Relaxed surfaces of Ti3SiO (Cmcm)

Miller indices refer to the conventional cell with roughly a = 3.2 Å, b = 10.3 Å, c = 8.0 Å. A slab's termination, or an adsorbate's site, needn't be the most stable one. Unless it was free, the lattice is the bulk crystal's, which may come from another functional.

A (130) slab (10 O, 10 Si and 30 Ti atoms), relaxed in r2SCAN:
50
Lattice="7.0131 0 0 0 7.9403 0 0 0 25.0526" pbc="T T F"
Si 2.054 5.955 7.203
Ti 4.554 5.955 7.739
O 4.899 0.029 7.835
O 4.899 3.941 7.835
Ti 6.966 4.437 7.758
Ti 6.966 7.473 7.758
Si 0.855 1.985 8.042
Ti 2.871 0.373 8.142
Ti 2.871 3.597 8.142
Ti 5.319 1.985 8.317
Si 6.828 5.955 9.702
Ti 2.342 5.955 9.788
Ti 4.861 4.349 10.044
Ti 4.861 7.561 10.044
O 2.753 0.011 10.185
O 2.753 3.959 10.185
Ti 0.648 0.428 10.348
Ti 0.648 3.543 10.348
Ti 3.171 1.985 10.542
Si 5.7 1.985 10.77
Si 4.757 5.955 12.021
Ti 0.27 5.955 12.186
Ti 2.753 4.379 12.302
Ti 2.753 7.532 12.302
O 0.646 0 12.526
O 0.646 3.97 12.526
Ti 5.552 0.409 12.75
Ti 5.552 3.561 12.75
Ti 1.023 1.985 12.867
Si 3.549 1.985 13.031
Si 2.606 5.955 14.283
Ti 5.135 5.955 14.511
Ti 0.645 4.398 14.705
Ti 0.645 7.513 14.705
O 5.553 3.981 14.867
O 5.553 7.929 14.867
Ti 3.445 0.379 15.009
Ti 3.445 3.591 15.009
Ti 5.963 1.985 15.264
Si 1.478 1.985 15.351
Ti 2.987 5.955 16.735
Ti 5.435 4.343 16.911
Ti 5.435 7.567 16.911
Si 0.438 5.955 17.01
O 3.407 3.999 17.217
O 3.407 7.911 17.217
Ti 1.34 0.467 17.294
Ti 3.752 1.985 17.313
Ti 1.34 3.503 17.294
Si 6.252 1.985 17.849

A (131) slab (10 O, 10 Si and 30 Ti atoms), relaxed in r2SCAN with the first 20 atoms held:
50
Lattice="7.0131 0 0 2.1222 8.2744 0 0 0 25.28" pbc="T T F"
Ti 8.043 7.462 10.783
Ti 0.644 1.637 10.93
Si 3.555 7.413 10.947
O 5.537 1.19 11.006
Ti 3.417 0.744 11.082
Si 2.628 3.242 11.064
Ti 5.154 3.194 11.229
Ti 7.657 4.666 11.817
O 5.537 5 12.123
Ti 3.417 5.335 12.428
Ti 5.921 6.807 13.016
O 3.415 0.536 13.24
Ti 5.535 0.982 13.163
Si 8.446 6.759 13.181
Ti 1.295 0.089 13.316
Si 7.519 2.587 13.298
Ti 3.032 2.539 13.463
Ti 5.535 4.011 14.051
O 3.415 4.345 14.356
Ti 1.295 4.68 14.662
Ti 4.638 6.013 7.54
O 2.742 6.474 7.698
Ti 7.828 6.727 8.149
Si 5.721 8.183 8.339
O 0.628 1.871 8.726
Si 4.8 3.798 8.682
Ti 3.2 8.177 8.651
Ti 2.692 2.303 8.77
Ti 5.618 1.366 8.937
Ti 7.279 3.816 9.118
Ti 2.776 5.277 9.49
O 7.629 5.658 9.894
Ti 5.536 6.029 10.097
Ti 3.814 6.124 15.283
Ti 3.385 0.342 15.417
Si 6.334 6.107 15.405
O 3.4 8.145 15.449
Si 5.383 1.972 15.502
Ti 8.306 7.752 15.521
Ti 0.927 1.924 15.81
Ti 3.39 3.303 16.37
O 1.303 3.744 16.591
Ti 6.23 4.054 16.817
Ti 1.627 5.557 17.308
Ti 3.265 7.812 17.483
Ti 6.165 7.027 17.699
Ti 5.491 1.167 17.758
Si 4.126 5.391 17.792
O 8.237 7.506 17.791
Si 3.005 1.13 17.906

A (010) slab (12 O, 12 Si and 36 Ti atoms), relaxed in r2SCAN:
60
Lattice="6.3 0 0 0 7.9403 0 0 0 30.2475" pbc="T T F"
O 0 4.06 7.539
O 0 7.85 7.539
Ti 6.298 5.955 7.949
Ti 3.151 5.955 8.241
Ti 1.472 0.321 8.746
Ti 4.827 0.321 8.747
Ti 1.472 3.649 8.746
Ti 4.827 3.649 8.747
Si 3.149 1.985 9.91
Si 1.504 5.955 10.002
Si 4.796 5.955 10.004
Si 0 1.985 10.057
Ti 3.15 4.373 11.103
Ti 3.15 7.538 11.103
Ti 0 4.315 11.164
Ti 0 7.595 11.164
Ti 1.592 1.985 11.999
Ti 4.708 1.985 11.998
O 1.595 0.018 12.545
O 4.705 0.019 12.545
O 1.595 3.952 12.545
O 4.705 3.952 12.545
Ti 1.572 5.955 13.036
Ti 4.729 5.955 13.033
Ti 0 0.409 13.965
Ti 3.15 0.406 13.96
Ti 0 3.561 13.965
Ti 3.15 3.564 13.96
Si -0.001 5.955 15.029
Si 3.151 5.955 15.027
Si 1.576 1.985 15.218
Si 4.724 1.985 15.221
Ti 1.575 4.379 16.282
Ti 4.725 4.376 16.287
Ti 1.575 7.531 16.282
Ti 4.725 7.534 16.287
Ti 0.003 1.985 17.212
Ti 3.146 1.985 17.214
O 3.17 3.989 17.702
O 6.28 3.988 17.703
O 3.17 7.922 17.702
O 6.28 7.922 17.703
Ti 3.167 5.955 18.25
Ti 6.283 5.955 18.248
Ti 1.575 0.345 19.084
Ti 4.725 0.403 19.145
Ti 1.575 3.625 19.084
Ti 4.725 3.567 19.145
Si 0.071 1.985 20.245
Si 3.079 1.985 20.244
Si 1.575 5.955 20.19
Si 4.726 5.955 20.337
Ti 0.103 4.291 21.502
Ti 3.048 4.291 21.501
Ti 0.103 7.619 21.502
Ti 3.048 7.619 21.501
Ti 4.724 1.985 22.006
Ti 1.577 1.985 22.298
O 1.575 0.09 22.709
O 1.575 3.88 22.709
